Relaxed structures: Sc5SiS5

One point defect at a time was put into Sc5SiS5: S-on-Si antisite; Sc vacancy (site 3 of 3). The perfect cell has 44 atoms. Its lattice was held, and the atoms relaxed.

A neutral S-on-Si antisite in Sc5SiS5 (C2/m), 44-atom cell, relaxed in r2SCAN:
{"group": "C2/m", "cell": {"a": 14.848, "b": 10.495, "c": 11.764, "beta": 108.4}, "sites": [["S", "2c", 0, 0, 0.5], ["S", "4e", 0.25, 0.25, 0], ["S", "4i", 0.0792, 0, 0.8251], ["S", "4i", 0.0799, 0.5, 0.8279], ["S", "4i", 0.1661, 0, 0.1719], ["S", "4i", 0.167, 0.5, 0.1712], ["S", "4i", 0.2487, 0, 0.5004], ["S", "8j", 0.0798, 0.2484, 0.3298], ["S", "8j", 0.1659, 0.2485, 0.6688], ["Sc", "2a", 0, 0, 0], ["Sc", "2b", 0, 0.5, 0], ["Sc", "4h", 0, 0.2522, 0.5], ["Sc", "4i", 0.0872, 0.5, 0.3396], ["Sc", "4i", 0.0886, 0, 0.34], ["Sc", "4i", 0.1678, 0.5, 0.6645], ["Sc", "4i", 0.1703, 0, 0.6659], ["Sc", "8j", 0.0877, 0.2503, 0.839], ["Sc", "8j", 0.1682, 0.2499, 0.1647], ["Si", "2d", 0, 0.5, 0.5], ["Si", "4g", 0, 0.2498, 0]]}

A neutral S-on-Si antisite in Sc5SiS5 (C2/m), 44-atom cell, relaxed in PBEsol:
{"group": "C2/m", "cell": {"a": 14.652, "b": 10.376, "c": 11.582, "beta": 108.33}, "sites": [["S", "2c", 0, 0, 0.5], ["S", "4e", 0.25, 0.25, 0], ["S", "4i", 0.0806, 0, 0.8272], ["S", "4i", 0.0812, 0.5, 0.8298], ["S", "4i", 0.1664, 0, 0.169], ["S", "4i", 0.1676, 0.5, 0.1683], ["S", "4i", 0.2491, 0, 0.5003], ["S", "8j", 0.0812, 0.2488, 0.3312], ["S", "8j", 0.1666, 0.2489, 0.6662], ["Sc", "2a", 0, 0, 0], ["Sc", "2b", 0, 0.5, 0], ["Sc", "4h", 0, 0.2505, 0.5], ["Sc", "4i", 0.0872, 0.5, 0.3374], ["Sc", "4i", 0.0881, 0, 0.339], ["Sc", "4i", 0.1687, 0.5, 0.6663], ["Sc", "4i", 0.1698, 0, 0.6662], ["Sc", "8j", 0.0878, 0.2502, 0.837], ["Sc", "8j", 0.169, 0.2499, 0.1661], ["Si", "2d", 0, 0.5, 0.5], ["Si", "4g", 0, 0.2498, 0]]}

A neutral Sc vacancy (site 3 of 3) in Sc5SiS5 (C2/m), 44-atom cell, relaxed in r2SCAN:
43
Lattice="-2.3376 5.2477 7.0463 -2.3376 -5.2477 7.0463 11.7637 0 -0.009" pbc="T T T"
Sc 0.087 0 0.014
Si 5.752 0 0.043
S 9.359 0 1.113
S 1.231 0 2.339
Sc 6.951 0 2.385
S 10.594 -2.607 3.508
S 10.594 2.607 3.508
S 4.771 0 3.602
Sc 2.466 0 4.563
S 2.326 -2.623 4.686
Sc 8.286 -2.632 4.661
S 8.21 0 4.696
S 2.326 2.623 4.686
Sc 8.286 2.632 4.661
Sc 0.008 -2.666 5.827
Sc 5.864 0 5.808
Sc 0.008 2.666 5.827
S 0.055 0 5.886
S 5.953 -2.632 5.952
S 5.953 2.632 5.952
Si -2.33 -2.627 7.044
Sc -2.307 0 7.042
Si 3.549 0 7.031
Si -2.33 2.627 7.044
Sc 3.497 -2.64 7.066
Sc 3.497 2.64 7.066
S 1.137 -2.556 8.131
S 1.137 2.556 8.131
Sc 1.211 0 8.249
S 7.045 0 8.183
Sc 7.13 -2.637 8.296
Sc 7.13 2.637 8.296
Sc -1.11 -2.679 9.391
S 4.777 -2.62 9.396
S -1.113 0 9.381
Sc 4.665 0 9.425
S 4.777 2.62 9.396
Sc -1.11 2.679 9.391
S 2.367 0 10.576
Sc 0.021 0 11.731
S 5.811 0 11.757
S -2.336 0 12.835
Sc 3.447 0 12.894

A neutral Sc vacancy (site 3 of 3) in Sc5SiS5 (C2/m), 44-atom cell, relaxed in PBEsol:
43
Lattice="-2.3002 5.188 6.9554 -2.3002 -5.188 6.9554 11.582 0 -0.0067" pbc="T T T"
Sc 0.071 0 0.013
Si 5.605 0 0.077
S 9.224 0 1.116
S 1.202 0 2.303
Sc 6.887 0 2.374
S -1.149 -2.586 3.472
S 4.696 0 3.532
S -1.149 2.586 3.472
Sc 2.406 0 4.5
S 2.329 -2.593 4.617
Sc 8.14 -2.603 4.593
S 8.123 0 4.628
S 2.329 2.593 4.617
Sc 8.14 2.603 4.593
Sc 0.032 -2.63 5.749
Sc 5.799 0 5.722
Sc 0.032 2.63 5.749
S 0.053 0 5.793
S 5.843 -2.604 5.857
S 5.843 2.604 5.857
Sc -2.272 0 6.948
Si 3.5 0 6.938
Si -2.292 -2.597 6.952
Sc 3.456 -2.599 6.971
Si -2.292 2.597 6.952
Sc 3.456 2.599 6.971
S 1.137 -2.543 8.042
S 1.137 2.543 8.042
Sc 1.182 0 8.147
S 6.947 0 8.091
Sc 6.997 -2.602 8.19
Sc 6.997 2.602 8.19
Sc -1.088 -2.641 9.285
S 4.67 -2.589 9.283
S -1.123 0 9.265
Sc 4.618 0 9.318
Sc -1.088 2.641 9.285
S 4.67 2.589 9.283
S 2.33 0 10.445
Sc 0.007 0 11.557
S 5.739 0 11.616
S -2.289 0 12.684
Sc 3.398 0 12.736
